Relaxed structures: Fm-3m Al(110) on Fm-3m Li2S(110)

6 cells of Al(110) on 3 of Li2S(110), with [1-11] along [1-1-2]; the film is strained by +0.6% and +0.6% in the plane and −0.2% along its normal. The learned potential PET-MAD placed the film on the substrate, for up to three pairs of terminations. DFT then relaxed up to 6 Å on each side of the interface, with the rest of the substrate held and the rest of the film rigid, and the same atoms of each slab alone.

The interface (Al54Li54S27), relaxed in r2SCAN+rVV10:
135
Lattice="4.0021 5.6598 0 -8.0042 5.6598 0 0 0 43.2" pbc="T T F"
S -8 5.66 6.9
S -3.998 5.66 6.9
S 0.004 5.66 6.9
Li -6.001 4.395 6.965
Li -1.998 4.395 6.965
Li 2.004 4.395 6.965
Li -6.001 6.924 6.971
Li -1.999 6.924 6.971
Li 2.003 6.924 6.971
S -2 2.831 8.83
S 2.002 2.831 8.83
S -2 8.49 8.83
Li 0 1.399 8.872
Li -4.002 4.262 8.873
Li 0 4.262 8.873
Li -4.002 7.059 8.872
Li 0 7.059 8.872
Li -4.002 9.922 8.873
S 0.001 0 10.878
Li -6.001 4.248 10.86
Li -1.999 4.248 10.86
Li 2.003 4.248 10.86
S -4.001 5.66 10.878
S 0.001 5.66 10.878
Li -6.003 7.073 10.861
Li -2.001 7.073 10.861
Li 2.001 7.073 10.861
Li 0 1.415 12.852
S -2.001 2.83 12.852
S 2.001 2.83 12.852
Li -4.002 4.245 12.852
Li 0 4.245 12.852
Li -4.002 7.075 12.852
Li 0 7.075 12.852
S -2.001 8.49 12.852
Li -4.002 9.905 12.852
S 0 0 14.853
Li -2.001 1.415 14.853
Li -6.003 4.245 14.853
Li -2.001 4.245 14.853
Li 2.001 4.245 14.853
S -4.002 5.66 14.853
S 0 5.66 14.853
Li -6.003 7.075 14.853
Li -2.001 7.075 14.853
Li 0 1.415 16.854
S -2.001 2.83 16.854
S 2.001 2.83 16.854
Li -4.002 4.245 16.854
Li 0 4.245 16.854
Li -4.002 7.075 16.854
Li 0 7.075 16.854
S -2.001 8.49 16.854
Li -4.002 9.905 16.854
S 0.004 0.015 18.85
Li -2.002 4.241 18.846
S -4.007 5.654 18.84
Li -2.008 7.072 18.839
Li 1.992 7.058 18.846
Li -2.02 9.909 18.846
Li 2.012 4.251 18.852
S -0.008 5.652 18.854
Li -5.995 7.086 18.854
Li 0.029 1.474 20.82
S -2.022 2.789 20.843
Li -4.021 4.189 20.787
Li 0.015 4.217 20.834
Li -3.98 7.079 20.803
Li -0.075 7.073 20.841
S -5.97 8.533 20.882
S -2.035 8.49 20.862
Li -4.015 9.941 20.854
Li -2.007 4.243 22.716
S 0.063 0.161 22.804
Li -6.03 4.327 22.777
S -3.985 5.551 22.755
S -0.097 5.628 22.795
Li -5.88 7.044 22.77
Li 1.958 7.038 22.828
Li -2.123 7.122 22.995
Li 2.048 4.246 23.119
Al -3.731 4.465 25
Al 0.306 1.274 25.052
Al -0.852 5.336 25.149
Al -4.997 8.051 25.247
Al -2.324 8.955 25.296
Al 1.726 6.172 25.506
Al -1.657 2.983 26.31
Al 0.97 3.771 26.512
Al -5.667 5.7 26.557
Al -2.933 6.609 26.551
Al -0.258 7.631 26.556
Al -4.318 10.378 26.631
Al 0.306 1.488 27.937
Al -3.62 4.268 27.935
Al -0.98 5.213 27.977
Al -5.007 8.034 27.969
Al -2.298 8.98 27.981
Al 1.694 6.179 28.083
Al -5.657 5.693 29.346
Al -1.651 2.883 29.375
Al 1.013 3.795 29.372
Al -2.99 6.622 29.356
Al -0.32 7.581 29.373
Al -4.305 10.41 29.376
Al 0.347 1.446 30.792
Al -3.655 4.276 30.792
Al -0.987 5.219 30.792
Al 1.681 6.162 30.792
Al -4.989 8.049 30.792
Al -2.321 8.992 30.792
Al -1.654 2.859 32.224
Al 1.014 3.802 32.224
Al -5.656 5.689 32.224
Al -2.988 6.632 32.224
Al -0.32 7.575 32.224
Al -4.322 10.405 32.224
Al 0.347 1.443 33.587
Al -3.655 4.273 33.587
Al -0.987 5.217 33.587
Al 1.681 6.16 33.587
Al -4.989 8.046 33.587
Al -2.321 8.99 33.587
Al -1.66 2.856 35.053
Al 1.008 3.799 35.053
Al -5.662 5.686 35.053
Al -2.994 6.629 35.053
Al -0.326 7.573 35.053
Al -4.328 10.402 35.053
Al 0.342 1.439 36.355
Al -3.66 4.269 36.355
Al -0.992 5.212 36.355
Al 1.676 6.156 36.355
Al -4.994 8.042 36.355
Al -2.326 8.986 36.355

The strained slab of Fm-3m Al(110) alone (Al54), relaxed in r2SCAN+rVV10:
54
Lattice="4.0021 5.6598 0 -8.0042 5.6598 0 0 0 25.6" pbc="T T F"
Al 0.338 1.447 7.172
Al -3.664 4.277 7.172
Al -0.996 5.22 7.172
Al 1.672 6.163 7.172
Al -4.998 8.05 7.172
Al -2.33 8.993 7.172
Al -1.663 2.862 8.534
Al 1.005 3.805 8.534
Al -5.665 5.692 8.534
Al -2.997 6.635 8.534
Al -0.329 7.579 8.534
Al -4.331 10.408 8.534
Al 0.337 1.447 9.955
Al -3.665 4.277 9.955
Al -0.997 5.221 9.955
Al 1.671 6.164 9.955
Al -4.999 8.05 9.955
Al -2.331 8.994 9.955
Al -1.664 2.863 11.346
Al 1.004 3.806 11.346
Al -5.666 5.692 11.346
Al -2.998 6.636 11.346
Al -0.33 7.579 11.346
Al -4.332 10.409 11.346
Al 0.337 1.448 12.795
Al -3.665 4.278 12.795
Al -0.997 5.221 12.795
Al 1.671 6.164 12.795
Al -4.999 8.051 12.795
Al -2.331 8.994 12.795
Al -1.665 2.861 14.227
Al 1.003 3.804 14.227
Al -5.667 5.691 14.227
Al -2.999 6.634 14.227
Al -0.331 7.577 14.227
Al -4.333 10.407 14.227
Al 0.336 1.445 15.59
Al -3.666 4.275 15.59
Al -0.998 5.218 15.59
Al 1.67 6.162 15.59
Al -5 8.048 15.59
Al -2.332 8.992 15.59
Al -1.671 2.858 17.056
Al 0.997 3.801 17.056
Al -5.673 5.688 17.056
Al -3.005 6.631 17.056
Al -0.337 7.574 17.056
Al -4.339 10.404 17.056
Al 0.332 1.441 18.358
Al -3.67 4.271 18.358
Al -1.002 5.214 18.358
Al 1.666 6.158 18.358
Al -5.004 8.044 18.358
Al -2.337 8.987 18.358
